Relaxed structures: Fd-3m PrPt2(100) on C2/m Sr2Ru3O10(10-1)

2 cells of PrPt2(100) on 1 of Sr2Ru3O10(10-1), with [011] along [010]; the film is strained by +3.5% and +0.6% in the plane and −2.6% along its normal. The learned potential PET-MAD placed the film on the substrate, for up to three pairs of terminations. DFT then relaxed up to 6 Å on each side of the interface, with the rest of the substrate held and the rest of the film rigid, and the same atoms of each slab alone.

The interface (40 O, 12 Pr, 24 Pt, 12 Ru and 8 Sr atoms), relaxed in r2SCAN+rVV10:
96
Lattice="5.5284 0 0 0 11.3748 0 0 0 36" pbc="T T F"
O 1.317 9.154 6.533
O 4.175 9.156 6.551
O 2.761 2.004 7.152
O 5.525 1.703 7.251
O 2.791 7.199 7.582
Ru 2.736 8.97 7.568
Ru 1.281 3.071 7.717
Ru 4.236 3.07 7.722
O 2.758 4.289 7.758
O 5.522 4.515 7.809
Sr 5.494 7.054 7.801
Sr 5.504 10.698 8.05
O 2.778 10.656 8.284
O 1.39 8.709 9.092
O 4.138 8.725 9.111
O 1.419 2.643 9.539
O 4.105 2.638 9.543
O 0.006 0.527 10.194
O 2.771 6.546 10.265
O 0 6.797 10.321
Sr 2.757 0.233 10.729
Ru 5.527 2.252 10.832
Ru 1.505 7.922 10.818
Ru 4.027 7.926 10.817
Sr 2.758 4.155 11.061
O 0.003 4.02 11.347
O 0.002 8.993 11.374
O 2.768 9.259 11.453
O 1.372 1.87 12.102
O 4.156 1.87 12.102
O 1.392 7.171 12.621
O 4.136 7.171 12.621
Sr 5.451 5.305 13.215
O 2.649 5.107 13.366
O 2.84 0.149 13.724
O 0.073 11.304 13.688
Sr 0.015 8.858 13.89
Ru 1.31 1.372 13.968
Ru 4.383 1.393 13.98
Ru 2.823 6.923 14.021
O 2.857 2.508 14.303
O 0.07 2.914 14.278
O 2.834 8.716 14.281
O 4.276 6.396 15.136
Sr 1.826 4.214 15.41
O 1.604 6.58 15.48
O 4.201 1.093 15.939
O 1.393 1.125 16.039
Sr 2.704 10.269 16.032
O 5.509 10.03 16.503
Ru 4.653 6.389 17.032
Ru 5.467 0.477 17.226
O 3.383 7.975 17.248
O 3.454 4.744 17.273
O 0.681 5.02 17.358
Pr 2.848 2.022 17.623
Ru 2.231 6.356 17.581
O 0.539 7.39 17.829
O 3.744 11.279 18.312
O 5.272 2.303 18.417
Pr 4.938 9.136 18.721
O 0.848 11.07 18.854
Pr 5.168 4.443 19.278
Pt 2.408 5.309 20.131
Pt 2.417 7.991 20.128
Pt 2.488 10.812 20.172
Pr 5.191 0.953 20.396
Pt 2.443 2.325 20.421
Pt 1.115 9.567 22.03
Pt 3.887 9.556 22.005
Pt 1.059 3.881 22.073
Pt 3.806 3.914 22.093
Pr 2.486 6.728 22.662
Pr 2.463 0.912 22.881
Pt 5.221 2.379 23.828
Pt 5.231 5.238 23.941
Pt 5.248 8.107 23.873
Pt 5.23 10.949 23.851
Pr 2.466 3.833 24.765
Pr 2.466 9.521 24.765
Pt 1.079 0.99 25.742
Pt 3.868 0.994 25.747
Pt 1.079 6.678 25.742
Pt 3.868 6.681 25.747
Pr 5.231 3.837 26.744
Pr 5.231 9.525 26.744
Pt 2.469 2.4 27.588
Pt 2.471 5.267 27.583
Pt 2.469 8.087 27.588
Pt 2.471 10.954 27.583
Pr 5.243 1.001 28.988
Pr 5.243 6.688 28.988
Pt 1.008 3.833 29.354
Pt 3.93 3.834 29.353
Pt 1.008 9.52 29.354
Pt 3.93 9.522 29.353

The slab of C2/m Sr2Ru3O10(10-1) alone (40 O, 12 Ru and 8 Sr atoms), relaxed in r2SCAN+rVV10:
60
Lattice="5.5284 0 0 0 11.3748 0 0 0 25.6" pbc="T T F"
O 1.317 9.154 6.962
O 4.175 9.156 6.98
O 2.761 2.004 7.581
O 5.525 1.703 7.68
O 2.791 7.199 8.01
Ru 2.736 8.97 7.997
Ru 1.281 3.071 8.146
Ru 4.236 3.07 8.151
O 2.758 4.289 8.187
O 5.522 4.515 8.238
Sr 5.494 7.054 8.23
Sr 5.504 10.698 8.478
O 2.778 10.656 8.713
O 1.39 8.709 9.521
O 4.138 8.725 9.54
O 1.419 2.643 9.968
O 4.105 2.638 9.972
O 0.006 0.527 10.623
O 2.771 6.546 10.694
O 0 6.797 10.75
Sr 2.757 0.233 11.158
Ru 1.505 7.922 11.246
Ru 4.027 7.926 11.246
Ru 5.527 2.252 11.26
Sr 2.758 4.155 11.49
O 0.003 4.02 11.776
O 0.002 8.993 11.803
O 2.768 9.259 11.882
O 1.372 1.87 12.531
O 4.156 1.87 12.531
O 1.392 7.171 13.05
O 4.136 7.171 13.05
O 0.012 11.149 13.733
O 2.772 0.037 13.803
O 2.76 5.037 13.858
Sr 5.527 4.907 14.134
Ru 1.255 1.129 14.324
Ru 4.296 1.131 14.324
Ru 2.765 6.822 14.33
Sr 5.525 8.771 14.447
O 2.773 2.252 14.816
O 0.016 2.515 14.867
O 2.766 8.557 14.925
O 1.3 6.49 15.576
O 4.224 6.483 15.577
O 1.372 0.384 16.067
O 4.192 0.358 16.097
O 0.033 9.766 16.88
O 2.76 4.547 17.147
Sr 2.723 9.765 17.05
O 0 4.802 17.226
Sr 2.712 2.062 17.278
Ru 1.504 6.008 17.387
Ru 4.02 6.005 17.39
Ru 5.472 0.089 17.623
O 5.464 1.875 17.656
O 2.763 7.417 17.83
O 5.526 7.073 17.92
O 1.432 11.327 18.559
O 4.142 11.143 18.702

The strained slab of Fd-3m PrPt2(100) alone (12 Pr and 24 Pt atoms), relaxed in r2SCAN+rVV10:
36
Lattice="5.5284 0 0 0 11.3748 0 0 0 25.6" pbc="T T F"
Pr 2.497 0.939 7.073
Pr 5.264 4.459 8.767
Pr 5.258 8.793 8.768
Pt 2.498 2.498 9.252
Pt 2.499 10.755 9.253
Pt 2.499 5.323 9.369
Pt 2.495 7.929 9.37
Pr 5.263 0.938 10.003
Pt 1.111 3.737 11.243
Pt 3.886 3.736 11.242
Pt 1.109 9.518 11.241
Pt 3.883 9.515 11.245
Pr 2.5 6.625 11.944
Pr 2.499 0.939 12.086
Pt 5.263 2.313 13.062
Pt 5.261 10.941 13.061
Pt 5.261 5.166 13.152
Pt 5.264 8.088 13.153
Pr 2.495 3.781 13.997
Pr 2.495 9.469 13.997
Pt 1.108 0.938 14.973
Pt 3.896 0.942 14.978
Pt 1.108 6.626 14.973
Pt 3.896 6.629 14.978
Pr 5.26 3.785 15.976
Pr 5.26 9.473 15.976
Pt 2.498 2.348 16.82
Pt 2.5 5.215 16.814
Pt 2.498 8.035 16.82
Pt 2.5 10.902 16.814
Pr 5.271 0.949 18.219
Pr 5.271 6.636 18.219
Pt 1.036 3.781 18.585
Pt 3.958 3.782 18.584
Pt 1.036 9.468 18.585
Pt 3.958 9.47 18.584

The interface (40 O, 12 Pr, 24 Pt, 12 Ru and 8 Sr atoms), relaxed in r2SCAN+rVV10:
96
Lattice="5.5284 0 0 0 11.3748 0 0 0 38.4" pbc="T T F"
O 0.613 4.3 7.466
O 3.447 7.926 7.823
O 1.053 9.092 7.891
O 2.688 2.448 8.227
O 5.422 1.947 8.422
Ru 1.217 3.416 8.868
Ru 2.626 9.055 8.865
Sr 5.455 6.974 8.973
O 2.915 10.817 9.003
Ru 4.226 3.266 9.056
Sr 5.475 10.926 9.151
O 2.695 4.511 9.362
O 5.306 4.612 9.76
O 1.42 8.722 10.232
O 4.057 8.768 10.197
O 1.304 2.631 10.621
O 3.989 2.463 10.752
O 0.052 0.467 11.394
O 2.792 6.603 11.407
O 0.03 6.885 11.468
Sr 2.754 0.282 11.939
Ru 5.518 2.23 11.995
Ru 1.536 7.942 12.04
Ru 4.057 7.974 11.997
Sr 2.712 4.22 12.096
O 5.498 4 12.48
O 0.021 9.052 12.513
O 2.785 9.304 12.602
O 1.372 1.87 13.262
O 4.156 1.87 13.262
O 1.392 7.171 13.781
O 4.136 7.171 13.781
O 2.755 5.104 14.438
Sr 0.03 5.225 14.519
O 2.782 0.193 14.922
Sr 0.007 8.816 15.046
O 5.519 11.344 14.954
Ru 1.262 1.42 15.146
Ru 2.845 6.821 15.137
Ru 4.327 1.478 15.161
O 2.792 2.609 15.4
O 0.053 2.963 15.49
O 2.569 8.583 15.569
O 4.39 6.64 16.243
O 1.696 6.109 16.516
O 1.297 1.226 17.144
O 4.047 1.194 17.174
Sr 2.618 10.479 17.197
Sr 1.775 3.595 17.3
O 0.225 10.375 17.926
O 0.403 7.851 18.097
Ru 4.368 6.626 18.194
Ru 5.356 0.774 18.326
O 3.157 8.2 18.323
O 0.356 5.273 18.401
Ru 1.895 6.631 18.398
O 3.2 5.078 18.533
O 0.197 2.222 19.599
Pr 4.952 9.183 19.742
O 3.819 11.266 19.685
Pr 4.759 4.28 20.136
O 4.502 6.742 20.177
Pt 2.001 11.05 21.104
Pt 2.009 2.575 21.203
Pt 1.983 5.533 21.232
Pt 1.928 8.168 21.288
Pr 4.749 0.989 21.483
Pr 4.824 6.953 22.314
Pt 3.362 3.985 23.041
Pt 0.537 9.84 22.962
Pt 0.633 4.091 23.079
Pt 3.276 9.683 23.104
Pr 1.98 1.2 23.852
Pr 2.03 6.862 24.044
Pt 4.784 2.603 24.886
Pt 4.721 11.209 24.866
Pt 4.704 5.425 24.965
Pt 4.817 8.396 24.985
Pr 1.981 4.046 25.836
Pr 1.981 9.734 25.836
Pt 0.593 1.203 26.812
Pt 3.382 1.207 26.818
Pt 0.593 6.891 26.812
Pt 3.382 6.894 26.818
Pr 4.745 4.05 27.815
Pr 4.745 9.738 27.815
Pt 1.983 2.613 28.659
Pt 1.985 5.48 28.654
Pt 1.983 8.3 28.659
Pt 1.985 11.167 28.654
Pr 4.757 1.214 30.059
Pr 4.757 6.901 30.059
Pt 0.522 4.046 30.425
Pt 3.444 4.047 30.424
Pt 0.522 9.733 30.425
Pt 3.444 9.735 30.424

The slab of C2/m Sr2Ru3O10(10-1) alone (40 O, 12 Ru and 8 Sr atoms), relaxed in r2SCAN+rVV10:
60
Lattice="5.5284 0 0 0 11.3748 0 0 0 25.6" pbc="T T F"
O 0.613 4.3 6.747
O 3.447 7.926 7.104
O 1.053 9.092 7.172
O 2.688 2.448 7.508
O 5.422 1.947 7.703
Ru 1.217 3.416 8.149
Ru 2.626 9.055 8.146
Ru 4.226 3.266 8.337
Sr 5.455 6.974 8.254
O 2.915 10.817 8.284
Sr 5.475 10.926 8.431
O 2.695 4.511 8.643
O 5.306 4.612 9.041
O 1.42 8.722 9.513
O 4.057 8.768 9.478
O 1.304 2.631 9.902
O 3.989 2.463 10.033
O 0.052 0.467 10.675
O 2.792 6.603 10.688
O 0.03 6.885 10.748
Sr 2.754 0.282 11.22
Ru 5.518 2.23 11.276
Ru 1.536 7.942 11.32
Ru 4.057 7.974 11.278
Sr 2.712 4.22 11.377
O 5.498 4 11.761
O 0.021 9.052 11.793
O 2.785 9.304 11.883
O 1.372 1.87 12.543
O 4.156 1.87 12.543
O 1.392 7.171 13.062
O 4.136 7.171 13.062
O 2.821 0.009 13.817
O 2.707 5.023 13.777
O 0.017 11.125 13.79
Sr 5.498 4.854 14.168
Ru 1.336 1.079 14.345
Ru 4.359 1.149 14.302
Ru 2.761 6.778 14.335
Sr 5.52 8.736 14.436
O 2.837 2.189 14.845
O 0.091 2.493 14.88
O 2.817 8.558 14.945
O 1.25 6.556 15.568
O 4.08 6.364 15.663
O 1.279 0.321 16.12
O 4.172 0.51 16.184
O 2.633 4.362 16.494
O 0.026 4.463 16.881
O 0.093 9.557 17.12
Ru 1.553 5.686 17.232
Sr 2.694 9.336 17.216
Sr 2.635 2.068 17.407
Ru 4.074 5.541 17.416
Ru 5.385 11.321 17.442
O 2.726 6.969 17.948
O 5.517 6.55 18.012
O 3.861 11.078 18.435
O 0.675 0.985 18.555
O 3.476 4.607 18.785

The interface (40 O, 12 Pr, 24 Pt, 12 Ru and 8 Sr atoms), relaxed in r2SCAN+rVV10:
96
Lattice="5.5284 0 0 0 11.3748 0 0 0 38.4" pbc="T T F"
O 0.613 4.3 7.259
O 3.447 7.926 7.616
O 1.053 9.092 7.684
O 2.688 2.448 8.02
O 5.422 1.947 8.215
Ru 1.217 3.416 8.661
Ru 2.626 9.055 8.658
Ru 4.226 3.266 8.849
Sr 5.455 6.974 8.766
O 2.915 10.817 8.796
Sr 5.475 10.926 8.944
O 2.695 4.511 9.155
O 5.306 4.612 9.553
O 1.42 8.722 10.025
O 4.057 8.768 9.99
O 1.304 2.631 10.414
O 3.989 2.463 10.545
O 0.052 0.467 11.187
O 2.792 6.603 11.2
O 0.03 6.885 11.261
Sr 2.754 0.282 11.732
Ru 5.518 2.23 11.788
Ru 1.536 7.942 11.833
Ru 4.057 7.974 11.79
Sr 2.712 4.22 11.889
O 5.498 4 12.273
O 0.021 9.052 12.306
O 2.785 9.304 12.395
O 1.372 1.87 13.055
O 4.156 1.87 13.055
O 1.392 7.171 13.574
O 4.136 7.171 13.574
O 2.772 5.102 14.335
Sr 5.517 5.216 14.356
O 2.665 0.164 14.624
O 5.506 11.312 14.602
Sr 5.5 8.817 14.789
Ru 1.133 1.419 14.924
Ru 4.19 1.382 14.937
Ru 2.842 6.855 14.932
O 2.713 2.542 15.217
O 5.473 2.911 15.316
O 2.508 8.631 15.319
O 4.368 6.847 16.131
O 1.512 6.281 16.238
O 4.191 0.694 16.761
O 1.226 1.271 16.92
Sr 2.354 10.493 16.916
Sr 1.896 3.695 17.127
O 0.435 8.338 17.884
Ru 1.956 6.998 17.966
Ru 5.248 1.358 18.143
Ru 4.393 7.009 18.108
O 3.111 8.5 18.146
O 3.227 5.441 18.181
O 3.852 2.661 18.319
O 0.414 5.67 18.406
O 0.493 10.999 18.704
O 0.74 2.701 19.218
Pr 4.51 4.194 19.783
Pr 0.254 9.134 20.045
Pt 1.385 0.886 20.169
Pt 1.519 6.048 20.26
O 4.467 7.207 20.35
Pt 2.719 7.842 21.795
Pt 2.681 10.653 21.835
Pt 2.76 2.052 21.979
Pt 2.673 4.926 22.15
Pr 5.379 0.768 22.539
Pr 5.339 6.473 22.474
Pt 1.338 9.109 23.684
Pt 4.106 9.242 23.692
Pt 4.207 3.469 23.751
Pt 1.429 3.415 23.86
Pr 2.709 0.577 24.628
Pr 2.686 6.391 24.643
Pt 5.503 2.037 25.591
Pt 5.505 4.883 25.6
Pt 5.503 7.724 25.591
Pt 5.505 10.57 25.6
Pr 2.678 3.46 26.553
Pr 2.678 9.147 26.553
Pt 1.38 0.625 27.531
Pt 4.162 0.618 27.519
Pt 1.38 6.312 27.531
Pt 4.162 6.306 27.519
Pr 5.376 3.47 28.437
Pr 5.376 9.157 28.437
Pt 2.84 2.073 29.383
Pt 2.824 4.85 29.376
Pt 2.84 7.76 29.383
Pt 2.824 10.538 29.376
Pr 5.524 0.631 30.505
Pr 5.524 6.318 30.505
Pt 1.032 3.453 30.866
Pt 1.032 9.14 30.866

The strained slab of Fd-3m PrPt2(100) alone (12 Pr and 24 Pt atoms), relaxed in r2SCAN+rVV10:
36
Lattice="5.5284 0 0 0 11.3748 0 0 0 24" pbc="T T F"
Pt 0.551 0.534 6.754
Pt 0.551 6.222 6.754
Pr 5.003 3.375 7.214
Pr 5.005 9.063 7.215
Pt 2.317 1.906 8.248
Pt 2.316 4.848 8.248
Pt 2.317 7.593 8.249
Pt 2.316 10.536 8.248
Pr 4.883 0.531 9.205
Pr 4.883 6.218 9.205
Pt 0.854 3.377 10.051
Pt 3.619 3.378 10.105
Pt 0.856 9.064 10.052
Pt 3.621 9.065 10.104
Pr 2.198 0.532 11.082
Pr 2.198 6.219 11.082
Pt 5.005 1.951 11.986
Pt 5.008 4.797 11.995
Pt 5.005 7.638 11.986
Pt 5.008 10.484 11.995
Pr 2.18 3.374 12.948
Pr 2.18 9.062 12.948
Pt 0.883 0.539 13.926
Pt 3.665 0.532 13.915
Pt 0.883 6.227 13.926
Pt 3.665 6.22 13.915
Pr 4.879 3.384 14.832
Pr 4.879 9.072 14.832
Pt 2.342 1.987 15.778
Pt 2.327 4.765 15.771
Pt 2.342 7.674 15.778
Pt 2.327 10.452 15.771
Pr 5.027 0.545 16.9
Pr 5.027 6.232 16.9
Pt 0.534 3.367 17.262
Pt 0.534 9.054 17.262
